Relaxed structures from a DFT study of these cases:
- dissolved Al in W2C (P-31m)
- interstitial Al in W2C (P-31m)
- Al on C's site in W2C (P-31m)
- Al on W's site in W2C (P-31m)
- Al migration by the interstitial mechanism in W2C (P-31m)
- Al migration by the vacancy mechanism in W2C (P-31m)

They can include metastable forms and reference structures, such as a clean host or a free molecule. Learned potentials proposed many of the starting structures, and made any amorphous part.

The perfect supercell (36 C and 72 W atoms), relaxed in r2SCAN:
108
Lattice="-10.4522 0 -4.7454 -5.2261 9.0519 4.7454 5.2261 9.0519 -4.7454" pbc="T T T"
W -6.101 7.545 -8.318
W -3.493 9.051 -8.318
W -6.102 10.557 -8.318
C -5.232 6.034 -7.118
C -2.619 7.542 -7.118
C -2.619 10.56 -7.118
C -5.232 12.068 -7.118
W -6.975 6.031 -5.918
W -4.362 7.545 -5.918
W -6.971 9.051 -5.918
W -1.745 9.051 -5.918
W -4.362 10.557 -5.918
W -6.975 12.071 -5.918
C -7.845 4.525 -4.745
C -2.619 4.525 -4.745
C -5.232 9.051 -4.745
C -0.006 9.051 -4.745
C 5.22 9.051 -4.745
C -7.845 13.577 -4.745
C -2.619 13.577 -4.745
W -6.101 1.505 -3.572
W -8.715 3.019 -3.572
W -3.488 3.019 -3.572
W -11.332 4.525 -3.572
W -6.106 4.525 -3.572
W -0.88 4.525 -3.572
W -8.714 6.031 -3.572
W -3.489 6.031 -3.572
W 1.738 6.031 -3.572
W -11.328 7.545 -3.572
W -6.102 7.545 -3.572
W -0.875 7.545 -3.572
W -8.719 9.051 -3.572
W -3.493 9.051 -3.572
W 1.733 9.051 -3.572
W -11.328 10.557 -3.572
W -6.102 10.557 -3.572
W -0.875 10.557 -3.572
W -8.715 12.071 -3.572
W -3.488 12.071 -3.572
W 1.738 12.071 -3.572
W -11.332 13.577 -3.572
W -6.106 13.577 -3.572
W -0.879 13.577 -3.572
W -8.715 15.083 -3.572
W -3.489 15.083 -3.572
W -6.101 16.597 -3.572
C -2.619 1.508 -2.373
C -5.232 3.016 -2.372
C -0.006 3.016 -2.372
C -10.458 6.034 -2.372
C -5.232 6.034 -2.372
C -0.006 6.034 -2.373
C -7.845 7.542 -2.372
C -2.619 7.542 -2.372
C 2.607 7.542 -2.372
C -7.845 10.56 -2.372
C -2.619 10.56 -2.372
C 2.607 10.559 -2.372
C -10.458 12.068 -2.372
C -5.232 12.068 -2.372
C -0.006 12.068 -2.372
C -5.232 15.085 -2.372
C -0.006 15.085 -2.372
C -2.619 16.594 -2.372
W -4.362 1.505 -1.173
W -6.976 3.019 -1.172
W -1.749 3.019 -1.172
W -9.584 4.525 -1.173
W -4.358 4.525 -1.172
W 0.868 4.525 -1.172
W -12.201 6.031 -1.173
W -6.975 6.031 -1.172
W -1.749 6.031 -1.172
W -9.588 7.545 -1.172
W -4.362 7.545 -1.172
W 0.864 7.545 -1.172
W -12.197 9.051 -1.173
W -6.971 9.051 -1.172
W -1.745 9.051 -1.172
W -9.588 10.557 -1.172
W -4.362 10.557 -1.173
W 0.864 10.557 -1.172
W -12.201 12.071 -1.172
W -6.976 12.071 -1.172
W -1.749 12.071 -1.172
W -9.584 13.577 -1.172
W -4.358 13.577 -1.172
W 0.868 13.577 -1.172
W -6.975 15.083 -1.172
W -1.749 15.083 -1.172
W -4.362 16.596 -1.172
C -2.619 4.525 0
C -10.458 9.051 0
C -5.232 9.051 0
C -0.006 9.051 0
C -2.619 13.577 0
W -3.489 6.031 1.173
W -6.101 7.545 1.173
W -8.719 9.051 1.173
W -3.493 9.051 1.173
W -6.102 10.557 1.173
W -3.489 12.071 1.173
C -2.619 7.542 2.373
C -2.619 10.56 2.373
W -4.362 7.545 3.573
W -6.971 9.051 3.573
W -4.362 10.557 3.573
